Relaxed point defects in Hf2C (Fd-3m)

Each is one defect in a periodic cell, named by the atoms that it adds and removes. Nearby atoms may have rearranged, and its site needn't be the most stable one. Unless it was free, the lattice is the bulk crystal's, which may come from another functional.

O in place of one C atom (C23Hf48O), relaxed in r2SCAN:
72
Lattice="-9.2436 -4.6218 4.6218 0 -9.2436 9.2436 -4.6218 4.6218 9.2436" pbc="T T T"
O 0 0 0
C -4.622 -2.311 2.311
C 0 -4.622 4.622
C -6.944 -2.322 4.624
Hf -4.679 -2.262 4.572
C -4.62 0 4.621
C -2.311 2.311 4.622
Hf -6.968 -4.572 4.668
Hf -2.36 0.054 4.676
C -4.622 -6.933 6.933
Hf -9.197 -4.573 6.897
C -6.945 -4.621 6.921
Hf -6.984 -2.36 6.881
C -9.242 -2.322 6.921
Hf -4.571 0.057 6.883
C -4.623 2.322 6.944
Hf -6.887 -6.888 6.978
Hf -4.678 -4.675 6.982
Hf -2.259 -2.26 6.986
C -6.932 -6.935 9.242
Hf -4.676 -6.886 9.19
Hf -6.885 -4.676 9.188
C -4.624 -4.625 9.241
Hf -9.295 -2.263 9.186
C -2.311 -2.311 9.244
C -9.245 0 9.244
C -6.922 2.322 9.242
Hf -4.67 2.343 9.197
Hf -6.991 -9.193 9.292
Hf -9.193 -6.98 9.295
Hf -2.36 -4.569 9.292
Hf -4.573 -2.367 9.29
Hf -6.984 0.056 9.293
Hf -9.193 -9.192 11.507
Hf -6.985 -6.983 11.503
Hf -4.574 -4.571 11.497
Hf -11.602 -2.354 11.508
Hf -9.19 0.054 11.505
Hf -6.979 2.268 11.506
Hf -6.886 -11.511 11.603
Hf -4.676 -9.297 11.604
C -6.931 -9.244 11.553
C -9.243 -6.932 11.556
Hf -2.263 -6.889 11.601
Hf -9.291 -4.672 11.611
C -11.553 -4.619 11.554
C -2.313 -4.624 11.555
Hf -6.88 -2.261 11.606
C -4.622 -2.312 11.553
Hf -4.672 -0.052 11.602
C -6.934 0.001 11.555
Hf -6.881 -9.3 13.816
Hf -9.292 -6.877 13.819
Hf -11.505 -4.674 13.817
Hf -4.672 -2.264 13.814
Hf -6.874 -0.05 13.817
Hf -9.195 -11.586 13.912
Hf -4.571 -6.981 13.922
C -9.241 -4.618 13.868
Hf -6.98 -4.568 13.921
Hf -9.189 -2.358 13.919
C -6.934 -2.309 13.867
Hf -11.606 -6.984 16.123
Hf -9.187 -4.569 16.127
Hf -6.978 -2.356 16.131
Hf -9.294 -9.3 16.226
Hf -6.882 -6.884 16.228
Hf -4.669 -4.67 16.211
C -6.92 -4.622 16.188
Hf -11.505 -9.298 18.433
Hf -6.898 -4.671 18.441
Hf -9.187 -6.981 18.537
